Relaxed structures: P63/mmc Ti(0001) on P63/mmc MoSe2(0001)

9 cells of Ti(0001) on 7 of MoSe2(0001), with [2-1-10] along [5-4-10]; the film is strained by −0.4% and −0.4% in the plane and +0.3% along its normal. The learned potential PET-MAD placed the film on the substrate, for up to three pairs of terminations. DFT then relaxed up to 6 Å on each side of the interface, with the rest of the substrate held and the rest of the film rigid, and the same atoms of each slab alone.

The interface (Mo28Se56Ti45), relaxed in r2SCAN+rVV10:
129
Lattice="-1.655 8.5995 0 -6.6199 -5.733 0 0 0 48" pbc="T T F"
Se -6.615 -1.911 6.813
Se -3.305 -1.911 6.813
Se -4.96 0.955 6.813
Se -1.65 0.955 6.813
Se -6.615 3.822 6.813
Se -3.305 3.822 6.813
Se -1.65 6.688 6.813
Mo -6.617 -3.823 8.467
Mo -4.962 -0.956 8.467
Mo -1.652 -0.956 8.467
Mo -6.617 1.91 8.467
Mo -3.307 1.91 8.467
Mo -4.962 4.777 8.467
Mo -1.652 4.777 8.467
Se -6.617 -1.912 10.116
Se -3.307 -1.912 10.116
Se -4.962 0.954 10.116
Se -1.653 0.954 10.116
Se -6.617 3.821 10.116
Se -3.308 3.821 10.116
Se -1.653 6.687 10.116
Se -6.62 -3.822 13.401
Se -4.965 -0.955 13.401
Se -1.655 -0.956 13.401
Se -6.62 1.911 13.401
Se -3.31 1.911 13.401
Se -4.965 4.777 13.401
Se -1.655 4.777 13.401
Mo -6.62 -1.911 15.06
Mo -3.31 -1.911 15.06
Mo -4.965 0.956 15.06
Mo -1.655 0.955 15.06
Mo -6.62 3.822 15.06
Mo -3.31 3.822 15.06
Mo -1.655 6.689 15.06
Se -6.62 -3.822 16.72
Se -4.965 -0.955 16.72
Se -1.655 -0.956 16.72
Se -6.62 1.911 16.72
Se -3.31 1.911 16.72
Se -4.965 4.777 16.72
Se -1.655 4.777 16.72
Se -6.62 -1.911 19.964
Se -3.31 -1.911 19.964
Se -4.965 0.956 19.964
Se -1.655 0.955 19.964
Se -6.62 3.822 19.964
Se -3.31 3.822 19.964
Se -1.655 6.689 19.964
Mo -6.62 -3.822 21.623
Mo -4.965 -0.955 21.623
Mo -1.655 -0.956 21.623
Mo -6.62 1.911 21.623
Mo -3.31 1.911 21.623
Mo -4.965 4.777 21.623
Mo -1.655 4.777 21.623
Se -6.62 -1.911 23.283
Se -3.31 -1.911 23.283
Se -4.965 0.956 23.283
Se -1.655 0.955 23.283
Se -6.62 3.822 23.283
Se -3.31 3.822 23.283
Se -1.655 6.689 23.283
Se -6.602 -3.781 26.465
Se -1.631 -0.951 26.52
Se -4.944 -0.897 26.514
Se -6.58 1.923 26.476
Se -3.257 1.937 26.517
Se -4.912 4.824 26.477
Se -1.626 4.808 26.495
Mo -6.597 -1.893 28.128
Mo -6.587 3.86 28.092
Mo -3.283 3.864 28.136
Mo -1.59 6.709 28.136
Mo -3.319 -1.887 28.159
Mo -4.932 1.021 28.169
Mo -1.583 0.968 28.152
Se -6.543 -3.806 29.822
Se -4.956 4.794 29.841
Se -1.624 -0.982 29.875
Se -4.978 -0.884 29.906
Se -6.583 2 29.857
Se -3.215 1.955 29.89
Se -1.624 4.805 29.962
Ti -4.565 1.212 32.008
Ti -3.841 -1.646 32.099
Ti -6.627 -0.819 32.12
Ti -1.686 0.385 32.081
Ti -2.436 3.222 32.133
Ti -2.699 6.136 32.128
Ti -6.16 -3.55 32.318
Ti -7.194 2.206 32.305
Ti -5.067 4.145 32.301
Ti -2.232 -1.271 34.344
Ti -5.001 -0.341 34.322
Ti -2.852 1.575 34.305
Ti -4.487 -3.146 34.444
Ti -7.725 0.556 34.391
Ti -5.515 2.505 34.44
Ti -0.695 3.469 34.4
Ti -3.366 4.523 34.399
Ti -6.695 -5.147 34.459
Ti -6.126 -3.511 36.727
Ti -3.92 -1.6 36.727
Ti -6.678 -0.644 36.727
Ti -1.713 0.311 36.727
Ti -4.471 1.267 36.727
Ti -7.229 2.222 36.727
Ti -2.265 3.178 36.727
Ti -5.023 4.133 36.727
Ti -2.816 6.044 36.727
Ti -6.679 -5.104 39.091
Ti -4.473 -3.193 39.091
Ti -7.231 -2.238 39.091
Ti -2.266 -1.282 39.091
Ti -5.024 -0.327 39.091
Ti -7.782 0.629 39.091
Ti -2.818 1.584 39.091
Ti -5.576 2.54 39.091
Ti -3.369 4.451 39.091
Ti -6.137 -3.515 41.267
Ti -3.931 -1.604 41.267
Ti -6.689 -0.648 41.267
Ti -1.724 0.307 41.267
Ti -4.482 1.263 41.267
Ti -7.241 2.218 41.267
Ti -2.276 3.174 41.267
Ti -5.034 4.129 41.267
Ti -2.827 6.04 41.267

The strained slab of P63/mmc Ti(0001) alone (Ti45), relaxed in r2SCAN+rVV10:
45
Lattice="-1.655 8.5995 0 -6.6199 -5.733 0 0 0 22.4" pbc="T T F"
Ti -6.08 -3.496 6.677
Ti -3.873 -1.586 6.679
Ti -6.632 -0.629 6.678
Ti -1.667 0.325 6.677
Ti -4.424 1.283 6.678
Ti -7.181 2.238 6.68
Ti -2.217 3.192 6.679
Ti -4.976 4.146 6.677
Ti -2.77 6.059 6.679
Ti -6.626 -5.074 8.837
Ti -4.418 -3.165 8.836
Ti -7.175 -2.207 8.838
Ti -2.212 -1.252 8.838
Ti -4.97 -0.297 8.836
Ti -7.729 0.658 8.838
Ti -2.763 1.613 8.838
Ti -5.52 2.57 8.84
Ti -3.315 4.481 8.837
Ti -6.066 -3.47 11.202
Ti -3.86 -1.559 11.202
Ti -6.618 -0.604 11.202
Ti -1.653 0.352 11.202
Ti -4.411 1.307 11.202
Ti -7.17 2.263 11.202
Ti -2.205 3.218 11.202
Ti -4.963 4.174 11.202
Ti -2.756 6.085 11.202
Ti -6.619 -5.064 13.566
Ti -4.413 -3.153 13.566
Ti -7.171 -2.197 13.566
Ti -2.206 -1.242 13.566
Ti -4.964 -0.286 13.566
Ti -7.723 0.669 13.566
Ti -2.758 1.625 13.566
Ti -5.516 2.58 13.566
Ti -3.309 4.491 13.566
Ti -6.077 -3.474 15.741
Ti -3.871 -1.563 15.741
Ti -6.629 -0.608 15.741
Ti -1.664 0.348 15.741
Ti -4.422 1.303 15.741
Ti -7.181 2.259 15.741
Ti -2.216 3.214 15.741
Ti -4.974 4.17 15.741
Ti -2.767 6.081 15.741
